Relaxed point defects in CdRh2S4 (Fd-3m)

Each is one defect in a periodic cell, named by the atoms that it adds and removes. Nearby atoms may have rearranged, and its site needn't be the most stable one. Unless it was free, the lattice is the bulk crystal's, which may come from another functional.

One interstitial H atom (Cd8HRh16S32, charge +1), loosely relaxed in r2SCAN+rVV10:
57
Lattice="0 0 10.1635 0 -10.1635 0 10.1635 0 0" pbc="T T T"
Rh 5.108 -10.151 0.012
Rh 7.638 -7.603 0.01
Rh 0.011 -5.055 0.002
Rh 2.553 -2.527 0.013
S 7.47 -9.975 0.188
S 5.281 -7.787 0.18
S 2.374 -4.887 0.176
S 0.189 -2.7 0.197
Cd 1.105 -9.015 1.144
Cd 6.368 -3.788 1.274
H 3.465 -8.171 2.126
S 5.283 -9.985 2.375
S 7.451 -7.793 2.368
S 0.186 -4.891 2.361
S 2.38 -2.731 2.374
Rh 2.548 -5.074 2.534
Rh 7.641 -10.152 2.561
Rh 5.149 -7.605 2.553
Rh 0.011 -2.539 2.562
S 2.451 -7.437 2.749
S 4.919 -5.247 2.724
S 7.815 -2.347 2.735
S 9.984 -0.196 2.757
Cd 8.902 -6.317 3.846
Cd 3.823 -1.275 3.839
S 4.914 -7.439 4.914
S 2.724 -5.245 4.915
S 9.989 -2.358 4.924
S 7.809 -0.169 4.925
Rh 0.011 -10.159 5.105
Rh 2.539 -7.624 5.097
Rh 5.089 -5.074 5.088
Rh 7.627 -2.531 5.092
S 2.373 -9.983 5.279
S 0.179 -7.801 5.278
S 7.449 -4.89 5.274
S 5.268 -2.716 5.278
Cd 6.364 -8.887 6.372
Cd 1.286 -3.795 6.369
S 2.378 -7.789 7.443
S 5.268 -4.886 7.446
S 0.186 -9.969 7.462
S 7.45 -2.711 7.451
Rh 2.551 -10.15 7.64
Rh 0.007 -7.604 7.628
Rh 7.626 -5.069 7.633
Rh 5.092 -2.528 7.636
S 7.811 -7.427 7.815
S 9.988 -5.241 7.805
S 2.732 -2.345 7.818
S 4.914 -0.168 7.817
Cd 3.827 -6.327 8.889
Cd 8.898 -1.27 8.895
S 9.981 -7.403 9.969
S 7.809 -5.238 9.995
S 4.915 -2.346 9.995
S 2.743 -0.167 9.999

One interstitial H atom (Cd8HRh16S32, charge -1), loosely relaxed in r2SCAN+rVV10:
57
Lattice="0 0 10.1635 0 -10.1635 0 10.1635 0 0" pbc="T T T"
S 7.516 -10.006 0.157
S 5.348 -7.83 0.171
S 2.365 -4.909 0.183
S 0.212 -2.702 0.152
Cd 1.278 -8.986 1.177
Cd 6.316 -3.897 1.308
S 5.348 -9.993 2.335
S 7.694 -7.83 2.334
S 0.134 -4.802 2.333
S 2.409 -2.675 2.343
H 3.664 -7.808 2.359
Rh 5.192 -7.66 2.504
Rh 0.021 -2.507 2.514
Rh 7.692 -0.025 2.521
Rh 2.451 -5.05 2.553
S 4.812 -5.353 2.68
S 7.811 -2.396 2.686
S 10.033 -0.183 2.732
S 1.909 -7.299 2.865
Cd 9.03 -6.377 3.787
Cd 3.862 -1.217 3.791
S 4.813 -7.486 4.811
S 2.689 -5.243 4.921
S 9.99 -2.378 4.88
S 7.805 -0.2 4.891
Rh 5.055 -5.127 5.04
Rh 7.624 -2.576 5.046
Rh 2.451 -7.611 5.115
Rh 0.007 -0.015 5.095
S 7.449 -4.956 5.206
S 5.261 -2.755 5.224
S 2.365 -9.981 5.255
S 0.134 -7.832 5.36
Cd 6.316 -8.856 6.267
Cd 1.259 -3.803 6.361
S 5.261 -4.938 7.411
S 7.462 -2.761 7.403
S 0.212 -10.01 7.464
S 2.409 -7.82 7.49
Rh 7.625 -5.119 7.586
Rh 5.109 -2.572 7.589
Rh 2.582 -0.019 7.617
Rh 0.021 -7.647 7.654
S 7.811 -7.478 7.769
S 9.99 -5.282 7.787
S 2.75 -2.381 7.783
S 4.952 -0.203 7.768
Cd 3.862 -6.374 8.948
Cd 8.896 -1.311 8.853
S 10.033 -7.434 9.979
S 7.805 -5.272 9.962
S 4.951 -2.398 9.96
S 2.794 -0.198 9.966
Rh 7.692 -7.641 10.141
Rh 2.582 -2.547 10.144
Rh 5.154 -0.028 10.138
Rh 0.006 -5.071 10.151

One interstitial H atom (Cd8HRh16S32, atomic moments summing to 0.8 μB), relaxed in r2SCAN+rVV10:
57
Lattice="0 0 10.1635 0 -10.1635 0 10.1635 0 0" pbc="T T T"
S 7.496 -10.008 0.159
S 5.329 -7.812 0.17
S 2.371 -4.91 0.171
S 0.205 -2.713 0.174
Cd 1.139 -9.025 1.138
Cd 6.337 -3.853 1.284
H 3.506 -7.905 2.26
S 7.63 -7.839 2.324
S 0.16 -4.877 2.341
S 5.329 -9.994 2.351
S 2.394 -2.715 2.357
Rh 5.227 -7.641 2.524
Rh 2.501 -5.074 2.539
Rh 0.014 -2.552 2.539
Rh 7.677 -0.028 2.529
S 4.871 -5.31 2.695
S 7.812 -2.393 2.708
S 10.011 -0.223 2.738
S 2.248 -7.396 2.766
Cd 8.932 -6.344 3.819
Cd 3.855 -1.251 3.798
S 4.872 -7.466 4.856
S 2.704 -5.256 4.911
S 9.993 -2.379 4.901
S 7.808 -0.196 4.898
Rh 2.502 -7.628 5.087
Rh 5.067 -5.1 5.06
Rh 7.629 -2.564 5.067
Rh 0.009 -0.015 5.089
S 7.438 -4.927 5.24
S 5.266 -2.737 5.247
S 2.372 -9.995 5.255
S 0.16 -7.822 5.286
Cd 6.337 -8.881 6.312
Cd 1.281 -3.803 6.361
S 0.206 -9.992 7.45
S 2.393 -7.804 7.447
S 5.267 -4.92 7.424
S 7.453 -2.737 7.424
Rh 0.013 -7.628 7.613
Rh 7.631 -5.093 7.605
Rh 5.096 -2.559 7.609
Rh 2.574 -0.004 7.619
S 7.812 -7.453 7.769
S 9.994 -5.265 7.783
S 2.74 -2.363 7.799
S 4.938 -0.195 7.79
Cd 3.854 -6.365 8.912
Cd 8.91 -1.3 8.864
S 10.011 -7.425 9.941
S 7.807 -5.269 9.971
S 4.937 -2.372 9.972
S 2.766 -0.185 9.98
Rh 7.676 -7.639 10.133
Rh 0.009 -5.073 10.147
Rh 2.573 -2.547 10.158
Rh 5.133 -0.008 10.154
